Relaxed structures: In0.625Al0.1875Ga0.1875As/In0.6875Al0.125Ga0.1875As0.3125P0.6875 on InP(001)

Each layer is strained to the substrate's lattice, and an alloy is one quasirandom cell.

Bulk In0.6875Al0.125Ga0.1875As0.3125P0.6875, strained in its (001) plane (2 Al, 5 As, 3 Ga, 11 In and 11 P atoms), relaxed in r2SCAN+rVV10:
32
Lattice="8.3226 0 0 0 8.3226 0 0 0 11.4538" pbc="T T T"
In 0.089 8.321 0.638
In 4.088 0.05 0.676
In 4.127 4.113 0.705
In 0.042 4.161 0.668
As 6.245 0.013 2.118
P 6.249 4.144 2.089
As 2.079 4.146 2.323
As 2.095 0.013 2.359
In 6.224 2.137 3.648
In 6.17 6.183 3.6
Al 2.093 2.102 3.708
Ga 2.138 6.219 3.663
P 0.097 2.09 4.982
As 0.086 6.238 4.988
P 4.054 2.188 5.078
P 4.054 6.134 5.083
In 0.066 0.05 6.484
In 4.093 0.001 6.456
In 0.063 4.117 6.496
Al 4.089 4.156 6.468
P 6.134 4.149 7.731
P 6.239 0.016 7.818
P 2.083 0.012 8.038
P 2.177 4.149 7.95
Ga 2.064 6.218 9.243
In 6.272 6.223 9.213
Ga 2.101 2.104 9.283
In 6.221 2.102 9.26
P 0.108 2.099 10.61
P 4.054 2.09 10.634
P 0.11 6.222 10.608
As 4.067 6.235 10.644

A superlattice of the two layers (8 Al, 33 As, 8 Ga, 32 In and 15 P atoms), relaxed in r2SCAN:
96
Lattice="8.3226 0 0 0 8.3226 0 0 0 35.0653" pbc="T T T"
Ga 4.137 4.173 0.706
Al 4.147 8.314 0.696
In 8.317 0.023 0.791
In 0.006 4.141 0.809
As 2.21 0.02 2.175
As 2.209 4.144 2.199
As 6.1 4.253 2.2
As 6.096 8.228 2.195
In 6.153 2.08 3.674
Al 6.157 6.242 3.662
In 2.158 6.25 3.715
In 2.189 2.076 3.777
As 8.207 6.243 5.017
As 8.298 2.079 5.152
As 4.274 6.251 5.268
As 4.217 2.08 5.423
Ga 4.204 4.209 6.688
In 8.276 4.204 6.657
Al 4.197 8.283 6.691
In 8.269 8.279 6.663
As 2.182 4.176 8.059
As 2.179 8.311 8.058
As 6.135 4.26 8.189
As 6.125 8.22 8.189
In 2.174 2.083 9.637
In 6.171 2.079 9.642
In 2.155 6.242 9.64
Ga 6.16 6.241 9.644
As 8.219 6.241 10.96
As 0.001 2.08 11.081
As 4.259 6.248 11.223
As 4.187 2.081 11.34
Ga 4.209 4.2 12.639
In 8.273 4.203 12.577
Al 4.201 8.292 12.643
In 8.276 8.279 12.582
As 2.159 4.191 13.978
As 2.161 8.293 13.989
As 6.163 4.259 14.143
As 6.154 8.218 14.134
In 2.105 2.087 15.52
In 6.226 2.072 15.602
In 2.107 6.235 15.585
Al 6.215 6.246 15.606
As 8.234 6.243 17.026
As 0.033 2.076 17.108
As 4.134 2.086 17.133
As 4.252 6.234 17.072
In 4.13 8.308 18.647
In 4.174 4.172 18.672
In 8.305 4.183 18.652
In 0.031 8.297 18.665
P 6.239 4.154 20.123
As 6.224 0.004 20.167
As 2.08 4.167 20.243
As 2.105 8.312 20.299
Al 2.1 2.105 21.635
Ga 2.139 6.212 21.63
In 6.168 6.179 21.634
In 6.211 2.139 21.655
P 0.115 2.09 22.934
P 4.031 2.191 23.049
As 0.101 6.237 22.973
P 4.036 6.131 23.072
In 4.084 0.005 24.43
In 0.077 0.057 24.448
Al 4.08 4.152 24.441
In 0.072 4.109 24.46
P 6.136 4.145 25.686
P 6.243 0.017 25.777
P 2.176 4.146 25.918
P 2.081 0.014 26.011
Ga 2.099 2.107 27.244
In 6.224 2.104 27.219
Ga 2.061 6.215 27.203
In 6.272 6.219 27.173
P 0.112 2.111 28.568
P 4.053 2.094 28.582
P 0.115 6.211 28.569
As 4.063 6.232 28.599
In 0.107 0.001 30.025
In 4.08 0.054 30.069
In 4.121 4.109 30.111
In 0.061 4.159 30.101
As 6.255 0.016 31.469
P 6.243 4.14 31.486
As 2.094 0.026 31.758
As 2.102 4.137 31.767
In 6.227 2.116 33.013
In 6.167 6.203 32.954
Ga 2.156 6.241 33.066
Al 2.104 2.083 33.155
As 0.072 6.236 34.341
P 0.066 2.089 34.388
P 4.105 2.083 34.502
P 4.085 6.24 34.475
